Relaxed structures from a DFT study of these cases:
- a Ge dangling bond (backed by two Ge and one O) with added H near the interface of HfO2 on Ge(001)
- a Ge dangling bond (backed by two Ge and one O) near the interface of HfO2 on Ge(001)

They can include metastable forms and reference structures, such as a clean host or a free molecule. Learned potentials proposed many of the starting structures, and made any amorphous part.

A periodic cell (Ge88H5Hf37O86, net moment 1 μB), relaxed in r2SCAN:
216
Lattice="11.3521 0 0 0 11.3521 0 -0.0988 -0.4446 27.7928" pbc="T T T"
Ge 11.084 8.834 0.395
Ge 0.464 2.477 0.453
Ge 8.195 5.515 0.513
Ge 5.906 7.928 0.469
Ge 8.762 0.023 0.638
Ge 2.735 0.059 0.584
Ge 5.159 3.25 0.662
Ge 3.355 5.03 0.668
Ge 9.854 7.045 1.645
Ge 7.119 9.763 1.648
Ge 4.255 1.391 1.942
Ge 1.329 9.921 1.925
Ge 10.171 1.423 1.986
Ge 1.517 4.107 1.96
Ge 4.255 6.913 1.959
Ge 6.971 4.108 2.051
Ge 11.316 5.627 3.145
Ge 5.696 11.145 3.111
Ge 2.788 8.43 3.248
Ge 8.514 8.428 3.225
Ge 8.597 2.756 3.278
Ge 2.829 2.692 3.47
Ge 5.675 5.61 3.485
Ge 0.036 11.279 3.477
Ge 7.352 1.011 4.414
Ge 9.934 4.241 4.71
Ge 1.352 7.015 4.664
Ge 9.915 9.799 4.743
Ge 4.253 9.856 4.673
Ge 4.167 4.231 4.834
Ge 7.114 7.081 4.77
Ge 1.425 1.334 4.896
H 6.326 2.014 5.329
Ge 2.739 5.65 6.147
Ge -0.017 8.399 6.13
Ge 11.326 2.813 6.19
Ge 8.516 5.648 6.169
Ge 5.647 8.465 6.157
Ge 8.535 11.203 6.155
Ge 2.875 11.251 6.209
Ge 5.457 2.967 6.406
Ge 9.879 1.365 7.566
Ge 1.394 4.226 7.616
Ge 7.09 4.261 7.634
Ge 4.193 7.04 7.562
Ge 9.927 7.04 7.618
Ge 1.392 9.823 7.564
Ge 7.062 9.878 7.592
Ge 4.213 1.34 7.692
Ge 5.682 -0.07 9.045
Ge 11.311 -0.088 8.957
Ge 2.791 2.789 9.046
Ge 8.489 2.797 9.012
Ge -0.025 5.62 9.037
Ge 5.619 5.648 9.004
Ge 2.776 8.423 9.014
Ge 8.507 8.489 9.022
Ge 1.351 1.335 10.373
Ge 7.098 1.371 10.438
Ge 9.941 4.184 10.446
Ge 7.049 7.064 10.38
Ge 4.208 9.847 10.391
Ge 4.221 4.225 10.465
Ge 1.349 7.044 10.489
Ge 9.936 9.893 10.491
Ge 2.776 -0.07 11.758
Ge -0.008 2.697 11.847
Ge 5.664 2.772 11.84
Ge 8.507 5.682 11.762
Ge 5.606 8.42 11.794
Ge 8.564 0.035 11.894
Ge 2.721 5.585 11.894
Ge -0.018 8.473 11.983
Ge 7.035 9.934 13.098
Ge 4.135 1.374 13.174
Ge 7.266 4.1 13.15
Ge 4.174 6.988 13.248
Ge 1.302 4.154 13.323
Ge 1.465 9.938 13.347
Ge 10.02 1.353 13.442
Ge 9.879 7.004 13.364
Ge 5.871 5.643 14.31
Ge 5.484 -0.157 14.455
Ge 8.171 8.364 14.549
Ge 9.101 3.295 14.628
Ge 10.794 5.102 14.563
Ge 3.167 8.743 14.635
Ge 2.603 2.555 14.686
O 6.745 7.222 14.709
Ge 0.25 0.091 14.913
O 4.37 10.005 15.245
O 1.464 1.351 15.533
H 6.286 0.515 15.584
O 5.815 5.195 16.023
H 11.243 5.349 15.99
O 3.536 2.851 16.114
O 2.562 8.46 16.231
O 8.701 2.999 16.333
O 2.972 5.632 16.349
O 7.979 8.802 16.26
O 10.863 10.798 16.341
O 8.437 5.918 16.673
Hf 6.552 7.104 16.863
O -0.019 7.913 17.023
O 4.927 8.05 17.2
O 4.296 0.53 17.337
Hf 1.806 6.9 17.427
O 8.058 0.488 17.485
O 5.76 3.014 17.501
Hf 7.47 4.167 17.48
Hf 3.961 4.4 17.538
O 2.052 10.643 17.533
Hf 3.988 9.797 17.566
Hf 2.396 1.306 17.718
O 0.231 5.644 17.92
Hf 6.181 1.088 17.952
Hf 0.223 9.712 18.043
O 2.171 3.33 18.094
Hf 9.8 6.717 18.198
Hf 8.146 9.813 18.154
O 6.082 10.264 18.19
O 5.815 5.609 18.368
Hf 9.709 1.546 18.502
O 7.585 7.695 18.526
O 0.473 1.2 18.574
O 9.835 10.892 18.842
O 2.782 5.675 18.885
O 1.853 8.329 18.892
O 9.835 8.615 18.855
O 8.012 2.699 18.984
O 10.436 3.469 18.964
O 8.301 5.242 18.974
Hf 0.879 4.267 19.286
O 3.933 9.886 19.58
O 2.859 1.116 19.746
O 4.226 3.752 19.845
O 5.735 0.957 19.853
Hf 6.762 6.424 19.938
O 0.565 10.212 20.064
O 7.733 10.171 20.129
O 10.216 6.131 20.174
Hf 9.048 4.01 20.471
O 5.944 8.15 20.506
O 10.066 1.371 20.604
Hf 5.73 10.228 20.576
Hf 0.975 0.855 20.666
O 1.243 2.875 20.815
Hf 3.391 5.428 20.838
Hf 2.404 9.093 20.752
Hf 4.411 2.079 20.873
O 1.236 5.446 21.007
Hf 9.572 10.376 20.95
O 7.83 5.418 21.342
O 3.335 7.351 21.326
O 5.353 5.77 21.474
O 10.45 3.928 21.91
Hf 10.975 6.738 21.93
O 9.533 8.561 21.898
O 4.169 9.537 22.04
O 2.012 10.835 21.988
O 8.058 3 22.062
O 0.892 8.315 22.132
O 5.433 0.309 22.216
O 8.367 0.127 22.348
O 10.898 -0.147 22.36
Hf 5.157 7.75 22.401
O 3.212 1.738 22.462
O 5.341 3.126 22.467
O 3.04 4.38 22.518
Hf 1.013 3.889 22.619
Hf 9.67 1.826 22.731
O 6.747 9.206 22.716
Hf 6.761 4.479 22.773
Hf 3.654 -0.133 23.289
O 0.363 2.039 23.367
O 9.541 6.429 23.355
O 6.774 6.688 23.373
Hf 0.604 9.871 23.45
O 0.647 5.72 23.524
Hf 8.383 8.193 23.638
Hf 6.815 -0.193 23.726
Hf 3.867 3.188 23.95
O 4.595 7.472 24.323
O 2.44 9.868 24.307
O 9.574 3.394 24.422
O 10.334 9.05 24.43
O 9.274 0.97 24.6
O 5.01 10.412 24.614
O 6.706 1.624 24.725
O 1.885 3.684 24.653
O 7.407 4.518 24.733
O 4.92 4.711 24.723
O 3.13 1.386 24.903
O 7.973 9.872 24.885
O 0.29 -0.143 25.128
Hf 9.393 5.371 25.059
Hf 1.155 1.713 25.215
Hf 6.093 6.29 25.283
Hf 1.464 5.724 25.437
O 8.136 6.984 25.466
Hf 3.692 8.867 25.55
Hf 8.248 2.447 25.61
Hf 9.715 10.626 25.575
O 2.186 7.524 25.687
O 11.018 5.729 26.166
O 11.24 2.489 26.63
O 5.239 7.783 26.636
O 2.637 4.948 26.899
H 0.312 8.04 26.873
O 8.507 0.589 26.971
H 5.542 2.414 27.044
O 8.652 4.088 26.957
O 3.429 9.936 27.244
O 1.63 0.89 27.546
O 6.691 6.002 27.582
O 9.868 9.769 27.564

A periodic cell (Ge88H5Hf37O86, net moment 1 μB), relaxed in r2SCAN:
216
Lattice="11.3521 0 0 0 11.3521 0 -0.0988 -0.4446 27.7928" pbc="T T T"
Ge 11.067 8.865 0.383
Ge 0.412 2.505 0.469
Ge 8.196 5.55 0.516
Ge 5.892 7.981 0.481
Ge 2.714 0.082 0.578
Ge 8.742 0.055 0.636
Ge 5.16 3.285 0.664
Ge 3.349 5.047 0.655
Ge 9.849 7.076 1.646
Ge 7.113 9.831 1.684
Ge 4.238 1.417 1.918
Ge 1.503 4.135 1.944
Ge 4.241 6.927 1.942
Ge 1.306 9.946 1.912
Ge 10.102 1.454 2.029
Ge 6.967 4.159 2.062
Ge 11.311 5.65 3.143
Ge 2.768 8.437 3.205
Ge 8.493 8.448 3.233
Ge 5.7 11.254 3.161
Ge 2.808 2.706 3.44
Ge 8.517 2.784 3.36
Ge 0.022 -0.047 3.469
Ge 5.668 5.668 3.496
Ge 4.205 9.901 4.578
Ge 7.1 1.272 4.689
Ge 9.914 4.286 4.706
Ge 1.383 7.003 4.655
Ge 9.905 9.824 4.728
Ge 4.246 4.152 4.791
Ge 7.068 7.161 4.824
Ge 1.407 1.365 4.887
Ge 8.517 -0.099 6.14
Ge 5.699 2.712 6.135
Ge 2.783 5.571 6.117
Ge -0.01 8.402 6.12
Ge 2.865 -0.096 6.173
Ge 11.304 2.83 6.184
Ge 8.497 5.678 6.179
Ge 5.381 8.72 6.427
H 4.417 9.698 7.296
Ge 7.119 4.148 7.543
Ge 1.435 9.792 7.544
Ge 4.317 1.3 7.593
Ge 9.915 1.337 7.569
Ge 1.424 4.189 7.603
Ge 4.182 6.918 7.593
Ge 9.972 7.008 7.612
Ge 7.188 9.876 7.636
Ge 0.005 -0.123 8.946
Ge 5.74 -0.092 9.042
Ge 2.876 2.748 8.982
Ge 8.526 2.767 9.004
Ge 5.66 5.531 8.96
Ge 0.02 5.59 9.034
Ge 2.791 8.36 9.018
Ge 8.582 8.446 9.037
Ge 1.418 1.308 10.328
Ge 7.077 6.999 10.328
Ge 7.119 1.366 10.442
Ge 9.974 4.157 10.43
Ge 4.245 9.809 10.356
Ge 4.247 4.181 10.46
Ge 1.355 7.028 10.504
Ge 9.979 9.877 10.5
Ge 2.816 -0.102 11.738
Ge 0.043 2.669 11.818
Ge 8.537 5.652 11.752
Ge 5.635 8.369 11.757
Ge 8.589 0.021 11.886
Ge 5.691 2.752 11.856
Ge 2.744 5.559 11.878
Ge 0 8.453 12.004
Ge 7.064 9.893 13.064
Ge 4.166 1.338 13.17
Ge 7.298 4.083 13.154
Ge 4.199 6.96 13.231
Ge 1.334 4.128 13.307
Ge 1.5 9.919 13.338
Ge 10.056 1.333 13.422
Ge 9.894 6.98 13.367
Ge 5.896 5.625 14.306
Ge 5.517 -0.201 14.437
Ge 8.185 8.343 14.547
Ge 9.135 3.275 14.625
Ge 10.828 5.08 14.554
Ge 3.194 8.718 14.627
Ge 2.63 2.53 14.677
O 6.75 7.214 14.707
Ge 0.277 0.073 14.904
O 4.4 9.973 15.238
O 1.485 1.336 15.527
H 6.328 0.464 15.565
O 5.83 5.184 16.02
H 11.276 5.335 15.98
O 3.547 2.847 16.11
O 2.573 8.453 16.222
O 8.728 2.991 16.333
O 2.984 5.629 16.348
O 7.981 8.799 16.252
O 10.879 10.784 16.328
O 8.445 5.915 16.666
Hf 6.555 7.1 16.861
O -0.007 7.907 17.015
O 4.928 8.038 17.207
O 4.303 0.525 17.322
Hf 1.814 6.898 17.424
O 8.059 0.488 17.478
O 5.769 3.011 17.497
Hf 7.481 4.163 17.471
Hf 3.97 4.398 17.537
O 2.06 10.64 17.531
Hf 3.996 9.791 17.562
Hf 2.405 1.302 17.713
Hf 6.182 1.084 17.947
O 0.238 5.642 17.92
Hf 0.228 9.706 18.036
O 2.182 3.327 18.09
Hf 8.151 9.812 18.147
Hf 9.806 6.713 18.191
O 6.085 10.261 18.181
O 5.818 5.605 18.364
Hf 9.712 1.55 18.492
O 7.586 7.694 18.522
O 0.478 1.205 18.565
O 9.837 8.616 18.833
O 9.839 10.895 18.833
O 2.788 5.672 18.884
O 1.856 8.328 18.889
O 8.017 2.7 18.979
O 10.439 3.473 18.963
O 8.301 5.242 18.968
Hf 0.887 4.262 19.282
O 3.937 9.886 19.576
O 2.865 1.119 19.743
O 5.736 0.958 19.848
O 4.23 3.754 19.851
Hf 6.762 6.427 19.933
O 0.568 10.214 20.057
O 7.734 10.176 20.121
O 10.211 6.141 20.172
Hf 9.046 4.014 20.466
O 5.944 8.154 20.504
O 10.063 1.373 20.595
Hf 5.733 10.233 20.577
Hf 0.976 0.858 20.655
Hf 2.405 9.101 20.75
O 1.243 2.876 20.817
Hf 3.39 5.432 20.839
Hf 4.416 2.082 20.879
Hf 9.568 10.398 20.947
O 1.232 5.447 21.001
O 7.831 5.426 21.337
O 3.333 7.356 21.324
O 5.352 5.777 21.473
O 10.445 3.922 21.907
Hf 10.972 6.753 21.925
O 9.534 8.58 21.893
O 4.165 9.547 22.039
O 2.011 10.846 21.981
O 8.051 3.009 22.057
O 0.892 8.326 22.132
O 5.427 0.323 22.211
O 8.363 0.141 22.343
O 10.899 -0.128 22.356
Hf 5.154 7.76 22.398
O 3.211 1.752 22.467
O 5.336 3.14 22.475
O 3.035 4.396 22.525
Hf 1.009 3.897 22.618
Hf 9.668 1.841 22.728
O 6.742 9.224 22.707
Hf 6.759 4.492 22.771
Hf 3.647 -0.118 23.288
O 9.536 6.447 23.347
O 0.355 2.054 23.379
O 6.77 6.704 23.37
Hf 0.598 9.885 23.446
O 0.637 5.73 23.517
Hf 8.379 8.212 23.63
Hf 6.809 -0.173 23.723
Hf 3.86 3.204 23.959
O 4.597 7.49 24.325
O 2.433 9.884 24.302
O 9.566 3.414 24.42
O 10.326 9.069 24.427
O 9.264 0.988 24.595
O 5.005 10.432 24.611
O 6.702 1.644 24.722
O 1.873 3.699 24.657
O 7.399 4.539 24.73
O 4.912 4.73 24.735
O 3.113 1.402 24.91
O 7.965 9.891 24.879
O 0.283 -0.128 25.125
Hf 9.387 5.391 25.055
Hf 1.138 1.731 25.227
Hf 6.09 6.313 25.284
Hf 1.457 5.743 25.43
O 8.131 7.005 25.459
Hf 3.685 8.886 25.547
Hf 8.242 2.469 25.61
Hf 9.706 10.646 25.572
O 2.182 7.542 25.678
O 11.012 5.749 26.162
O 11.191 2.49 26.636
O 5.242 7.823 26.638
O 2.631 4.968 26.888
H 0.28 8.073 26.852
O 8.493 0.615 26.966
H 5.556 2.458 27.046
O 8.637 4.124 26.952
O 3.397 9.963 27.228
O 1.573 0.904 27.569
O 6.703 6.066 27.602
O 9.849 9.804 27.565

A periodic cell (Ge88H5Hf37O86, charge +1), relaxed in r2SCAN:
216
Lattice="11.3521 0 0 0 11.3521 0 -0.0988 -0.4446 27.7928" pbc="T T T"
Ge 11.084 8.84 0.377
Ge 0.448 2.484 0.461
Ge 8.202 5.532 0.509
Ge 5.888 7.944 0.475
Ge 8.754 0.027 0.632
Ge 2.723 0.051 0.589
Ge 5.16 3.248 0.648
Ge 3.353 5.026 0.656
Ge 9.863 7.053 1.635
Ge 7.118 9.779 1.659
Ge 4.245 1.395 1.93
Ge 1.321 9.913 1.926
Ge 10.148 1.421 2.003
Ge 1.518 4.109 1.957
Ge 6.968 4.122 2.034
Ge 4.244 6.91 1.953
Ge 11.32 5.633 3.138
Ge 5.665 11.155 3.124
Ge 2.785 8.428 3.245
Ge 8.519 8.429 3.219
Ge 8.592 2.799 3.288
Ge 2.819 2.682 3.46
Ge 5.682 5.62 3.471
Ge 0.033 11.277 3.476
Ge 7.337 1.041 4.442
Ge 9.955 4.255 4.719
Ge 1.36 7.009 4.66
Ge 4.247 9.841 4.683
Ge 9.912 9.801 4.744
Ge 4.175 4.221 4.8
Ge 7.118 7.083 4.764
Ge 1.424 1.33 4.895
H 6.275 2.01 5.269
Ge -0.014 8.398 6.136
Ge -0.018 2.809 6.193
Ge 2.751 5.64 6.154
Ge 8.534 5.662 6.159
Ge 5.655 8.458 6.158
Ge 2.863 11.235 6.201
Ge 8.531 11.209 6.192
Ge 5.465 2.954 6.414
Ge 9.901 1.363 7.581
Ge 1.402 4.219 7.618
Ge 7.141 4.239 7.617
Ge 4.202 7.034 7.562
Ge 9.939 7.036 7.627
Ge 1.398 9.81 7.572
Ge 7.064 9.859 7.606
Ge 4.229 1.291 7.684
Ge -0.028 -0.101 8.965
Ge 2.817 2.788 9.037
Ge 8.514 2.782 9.029
Ge -0.011 5.614 9.043
Ge 5.621 5.617 8.987
Ge 2.785 8.411 9.02
Ge 8.52 8.48 9.03
Ge 5.698 -0.092 9.064
Ge 1.38 1.318 10.366
Ge 7.109 1.363 10.446
Ge 7.067 7.033 10.366
Ge 4.218 9.826 10.401
Ge 4.234 4.213 10.473
Ge 9.964 4.175 10.455
Ge 1.359 7.036 10.496
Ge 9.947 9.885 10.501
Ge 2.794 -0.082 11.766
Ge 0.02 2.687 11.844
Ge 5.677 2.761 11.846
Ge 8.525 5.669 11.768
Ge 5.617 8.387 11.788
Ge 8.575 0.027 11.9
Ge 2.73 5.576 11.898
Ge -0.007 8.465 11.991
Ge 7.045 9.914 13.087
Ge 4.15 1.366 13.18
Ge 7.28 4.09 13.15
Ge 1.314 4.148 13.328
Ge 4.183 6.973 13.255
Ge 10.038 1.345 13.439
Ge 9.889 6.997 13.372
Ge 1.476 9.929 13.35
Ge 5.885 5.633 14.31
Ge 5.497 -0.173 14.45
Ge 9.115 3.289 14.626
Ge 10.805 5.097 14.571
Ge 8.178 8.355 14.551
Ge 3.176 8.734 14.639
Ge 2.614 2.549 14.688
O 6.751 7.217 14.7
Ge 0.263 0.084 14.916
O 4.372 10.001 15.235
O 1.474 1.347 15.528
H 6.312 0.486 15.575
O 5.825 5.188 16.019
H 11.255 5.345 15.999
O 3.547 2.859 16.107
O 2.56 8.462 16.23
O 8.703 2.995 16.325
O 2.977 5.637 16.349
O 7.98 8.803 16.254
O 10.867 10.796 16.337
O 8.441 5.919 16.664
Hf 6.551 7.104 16.861
O -0.021 7.913 17.02
O 4.93 8.059 17.182
O 4.299 0.534 17.332
Hf 1.803 6.902 17.428
O 8.055 0.489 17.481
O 5.759 3.018 17.504
Hf 7.47 4.167 17.473
Hf 3.96 4.403 17.54
O 2.053 10.643 17.535
Hf 3.993 9.803 17.569
Hf 2.397 1.304 17.728
O 0.229 5.642 17.912
Hf 6.182 1.094 17.96
Hf 0.222 9.71 18.046
O 2.171 3.33 18.088
Hf 9.798 6.718 18.192
Hf 8.144 9.815 18.154
O 6.08 10.268 18.193
O 5.808 5.616 18.361
Hf 9.708 1.547 18.499
O 7.58 7.697 18.522
O 0.472 1.201 18.575
O 9.834 10.894 18.837
O 2.776 5.674 18.886
O 1.843 8.329 18.895
O 9.832 8.616 18.853
O 8.009 2.699 18.977
O 10.433 3.471 18.96
O 8.294 5.244 18.967
Hf 0.878 4.268 19.282
O 3.931 9.884 19.58
O 2.858 1.116 19.751
O 4.221 3.755 19.85
O 5.732 0.961 19.858
Hf 6.756 6.427 19.934
O 0.559 10.216 20.067
O 7.73 10.175 20.128
O 10.21 6.13 20.168
Hf 9.044 4.015 20.464
O 5.941 8.154 20.508
O 10.061 1.372 20.602
Hf 5.728 10.233 20.578
Hf 0.971 0.859 20.669
O 1.242 2.88 20.814
Hf 3.385 5.43 20.84
Hf 2.398 9.097 20.753
Hf 4.408 2.083 20.88
Hf 9.57 10.38 20.946
O 1.228 5.448 21.007
O 7.827 5.423 21.336
O 3.33 7.354 21.326
O 5.348 5.774 21.472
O 10.442 3.928 21.905
Hf 10.966 6.746 21.923
O 9.528 8.567 21.896
O 4.162 9.542 22.042
O 2.005 10.84 21.991
O 8.051 3.004 22.058
O 0.887 8.319 22.133
O 5.425 0.315 22.219
O 8.36 0.131 22.348
O 10.889 -0.143 22.361
Hf 5.15 7.755 22.398
O 3.207 1.745 22.469
O 5.333 3.137 22.475
O 3.033 4.394 22.528
Hf 1.004 3.898 22.614
Hf 9.661 1.828 22.723
O 6.74 9.212 22.717
Hf 6.759 4.484 22.766
Hf 3.646 -0.127 23.29
O 9.528 6.438 23.346
O 0.357 2.042 23.358
O 6.766 6.691 23.374
Hf 0.597 9.874 23.448
O 0.628 5.727 23.526
Hf 8.376 8.203 23.634
Hf 6.807 -0.185 23.724
Hf 3.857 3.198 23.956
O 4.593 7.48 24.328
O 2.431 9.874 24.311
O 9.577 3.404 24.421
O 10.325 9.058 24.431
O 9.26 0.981 24.6
O 4.999 10.419 24.619
O 6.694 1.633 24.727
O 1.867 3.693 24.654
O 7.404 4.519 24.729
O 4.909 4.716 24.749
O 3.109 1.396 24.912
O 7.963 9.88 24.886
Hf 9.393 5.383 25.047
O 0.281 -0.134 25.127
Hf 1.136 1.725 25.204
Hf 6.087 6.298 25.279
Hf 1.452 5.734 25.431
O 8.13 6.986 25.466
Hf 3.687 8.877 25.545
Hf 8.235 2.469 25.597
Hf 9.705 10.637 25.568
O 2.181 7.529 25.693
O 11.009 5.743 26.171
O 11.222 2.486 26.642
O 5.241 7.799 26.64
O 2.623 4.948 26.899
H 0.321 8.057 26.856
O 8.497 0.595 26.976
H 5.542 2.402 27.034
O 8.644 4.1 26.958
O 3.426 9.933 27.256
O 1.598 0.877 27.579
O 6.698 6.032 27.607
O 9.862 9.776 27.569

A periodic cell (Ge88H5Hf37O86, charge +1), relaxed in r2SCAN:
216
Lattice="11.3521 0 0 0 11.3521 0 -0.0988 -0.4446 27.7928" pbc="T T T"
Ge 11.068 8.837 0.39
Ge 0.403 2.478 0.453
Ge 8.185 5.535 0.513
Ge 5.883 7.974 0.48
Ge 8.737 0.026 0.644
Ge 2.698 0.058 0.589
Ge 5.145 3.252 0.645
Ge 3.33 5.022 0.633
Ge 9.841 7.057 1.643
Ge 7.09 9.818 1.697
Ge 4.225 1.396 1.921
Ge 1.485 4.116 1.928
Ge 4.216 6.925 1.916
Ge 1.304 9.92 1.928
Ge 10.096 1.439 2.02
Ge 6.956 4.122 2.031
Ge 11.303 5.631 3.132
Ge 2.771 8.427 3.233
Ge 8.497 8.438 3.22
Ge 5.676 11.239 3.183
Ge 8.517 2.771 3.34
Ge 2.797 2.696 3.426
Ge 5.657 5.642 3.429
Ge -0.006 11.28 3.459
Ge 1.364 6.993 4.648
Ge 4.249 9.843 4.649
Ge 7.098 1.264 4.67
Ge 9.925 4.253 4.697
Ge 9.875 9.82 4.74
Ge 4.215 4.184 4.755
Ge 7.102 7.074 4.754
Ge 1.397 1.339 4.859
Ge 5.723 2.777 6.062
Ge 2.777 5.602 6.118
Ge 11.321 8.393 6.111
Ge 5.639 8.454 6.146
Ge 2.815 11.19 6.147
Ge 8.487 -0.091 6.152
Ge 11.312 2.811 6.174
Ge 8.514 5.643 6.158
Ge 4.057 1.558 7.355
Ge 4.205 7.006 7.536
Ge 9.898 1.343 7.562
Ge 1.37 4.246 7.589
Ge 7.09 4.177 7.551
Ge 9.936 7.023 7.607
Ge 1.378 9.792 7.564
Ge 7.126 9.811 7.571
H 5.059 0.766 8.412
Ge 5.634 5.586 8.944
Ge -0.032 -0.112 8.951
Ge 2.783 2.834 9.009
Ge 8.515 2.781 8.982
Ge -0.022 5.622 9.035
Ge 2.782 8.375 8.982
Ge 8.545 8.445 9.035
Ge 5.928 11.025 9.297
Ge 1.394 1.302 10.331
Ge 7.068 6.994 10.348
Ge 4.257 4.205 10.448
Ge 9.956 4.162 10.431
Ge 4.184 9.749 10.43
Ge 7.207 1.377 10.507
Ge 1.369 7.026 10.493
Ge 9.967 9.871 10.503
Ge 2.798 -0.094 11.749
Ge 0.027 2.677 11.809
Ge 5.686 2.745 11.842
Ge 8.53 5.648 11.765
Ge 5.63 8.336 11.805
Ge 2.741 5.555 11.885
Ge 8.643 0.009 11.955
Ge 0.013 8.461 11.999
Ge 7.057 9.898 13.082
Ge 4.153 1.345 13.15
Ge 7.288 4.073 13.159
Ge 1.314 4.123 13.295
Ge 4.177 6.939 13.279
Ge 9.898 6.989 13.361
Ge 1.493 9.937 13.364
Ge 10.106 1.356 13.473
Ge 5.89 5.613 14.321
Ge 5.506 -0.178 14.431
Ge 8.189 8.343 14.547
Ge 9.137 3.291 14.635
Ge 10.827 5.095 14.553
Ge 3.184 8.723 14.645
Ge 2.674 2.582 14.651
O 6.765 7.203 14.696
Ge 0.359 0.135 14.969
O 4.388 9.996 15.227
H 6.309 0.493 15.557
O 1.599 1.38 15.593
O 3.819 3.154 15.785
O 5.849 5.209 16.04
H 11.285 5.353 15.976
O 2.565 8.488 16.242
O 7.994 8.812 16.248
O 8.734 3.006 16.338
O 2.99 5.723 16.308
O 10.925 10.85 16.375
O 8.46 5.931 16.665
Hf 6.574 7.117 16.86
O -0.024 7.911 17.019
O 4.938 8.054 17.17
O 4.277 0.575 17.32
Hf 4.014 4.445 17.424
Hf 1.799 6.909 17.433
O 8.056 0.511 17.503
O 5.791 3.027 17.503
Hf 7.493 4.175 17.479
Hf 4.024 9.806 17.54
O 2.059 10.597 17.574
Hf 2.366 1.219 17.878
O 2.275 3.28 17.915
O 0.242 5.632 17.932
Hf 6.168 1.103 17.958
Hf 0.213 9.701 18.072
O 6.076 10.282 18.143
Hf 9.812 6.721 18.194
Hf 8.143 9.832 18.155
O 5.817 5.626 18.363
Hf 9.706 1.565 18.53
O 7.578 7.72 18.524
O 0.464 1.242 18.637
O 2.79 5.625 18.838
O 9.829 8.63 18.846
O 1.798 8.298 18.93
O 9.828 10.909 18.873
O 8.035 2.728 19.003
O 10.46 3.492 18.963
O 8.3 5.266 18.964
Hf 0.972 4.188 19.19
O 3.936 9.855 19.558
O 2.851 1.065 19.844
O 5.718 0.952 19.857
O 4.21 3.726 19.878
Hf 6.759 6.443 19.934
O 7.7 10.181 20.123
O 0.592 10.252 20.071
O 10.18 6.171 20.174
Hf 9.075 4.063 20.462
O 5.935 8.162 20.515
O 10.066 1.392 20.648
Hf 5.701 10.235 20.589
Hf 0.924 0.853 20.803
O 1.256 2.878 20.78
Hf 3.384 5.422 20.812
Hf 2.391 9.102 20.753
Hf 4.417 2.077 20.922
O 1.232 5.411 20.933
Hf 9.527 10.38 20.975
O 7.832 5.45 21.336
O 3.325 7.351 21.309
O 5.348 5.772 21.463
O 10.444 3.993 21.927
Hf 10.961 6.732 21.92
O 9.501 8.568 21.907
O 8.053 3.031 22.04
O 4.147 9.548 22.042
O 1.985 10.83 22.045
O 0.874 8.314 22.115
O 5.403 0.319 22.231
O 10.87 -0.189 22.372
O 8.335 0.146 22.356
Hf 5.131 7.748 22.398
O 3.186 1.752 22.493
O 5.33 3.133 22.523
O 3.044 4.413 22.524
Hf 1.012 3.909 22.57
Hf 9.621 1.847 22.738
O 6.722 9.211 22.728
Hf 6.759 4.496 22.753
Hf 3.626 -0.123 23.318
O 0.357 2.016 23.27
O 9.533 6.434 23.361
O 6.746 6.69 23.377
O 0.679 5.754 23.482
Hf 0.589 9.838 23.465
Hf 8.361 8.19 23.646
Hf 6.783 -0.202 23.741
Hf 3.829 3.216 23.977
O 4.573 7.476 24.327
O 2.426 9.851 24.323
O 9.552 3.388 24.418
O 10.316 9.033 24.452
O 9.289 0.971 24.611
O 1.817 3.683 24.62
O 4.987 10.426 24.633
O 6.718 1.61 24.746
O 7.371 4.526 24.716
O 4.856 4.722 24.812
O 3.067 1.397 24.927
O 7.961 9.878 24.889
O 0.279 -0.151 25.118
Hf 9.355 5.375 25.057
Hf 1.091 1.724 25.171
Hf 6.063 6.295 25.286
Hf 1.441 5.73 25.409
O 8.112 6.986 25.469
Hf 8.25 2.431 25.63
Hf 3.671 8.864 25.565
Hf 9.706 10.619 25.579
O 2.173 7.518 25.719
O 10.997 5.73 26.136
O 11.17 2.451 26.622
O 5.248 7.818 26.637
O 8.626 4.113 26.947
O 2.586 4.9 26.871
H 0.29 8.047 26.864
O 8.491 0.59 26.979
H 5.529 2.408 27.031
O 3.398 9.934 27.258
O 1.554 0.869 27.581
O 6.69 6.054 27.616
O 9.847 9.776 27.581
